Relaxed structures: P-6m2 NbN(10-10) on Fm-3m CaS(100)

2 cells of NbN(10-10) on 1 of CaS(100), with [1-21-3] along [011]; the film is strained by −1.1% and −3.6% in the plane and +1.4% along its normal. The learned potential PET-MAD placed the film on the substrate, for up to three pairs of terminations. DFT then relaxed up to 6 Å on each side of the interface, with the rest of the substrate held and the rest of the film rigid, and the same atoms of each slab alone.

The strained slab of P-6m2 NbN(10-10) alone (10 N and 10 Nb atoms), relaxed in r2SCAN+rVV10:
20
Lattice="4.0193 0 0 0 4.0193 0 0 0 25.6" pbc="T T F"
N 3.384 0.607 7.281
N 1.374 2.616 7.281
Nb 1.374 0.609 7.915
Nb 3.384 2.618 7.915
N 2.379 1.614 9.68
N 0.369 3.623 9.68
Nb 0.37 1.613 10.546
Nb 2.38 3.623 10.546
N 3.383 0.609 12.263
N 1.374 2.619 12.263
Nb 1.371 0.611 13.138
Nb 3.381 2.62 13.138
N 2.374 1.617 14.853
N 0.364 3.626 14.853
Nb 0.365 1.617 15.734
Nb 2.374 3.626 15.734
N 3.38 0.612 17.418
N 1.37 2.621 17.418
Nb 1.373 0.616 18.319
Nb 3.382 2.626 18.319
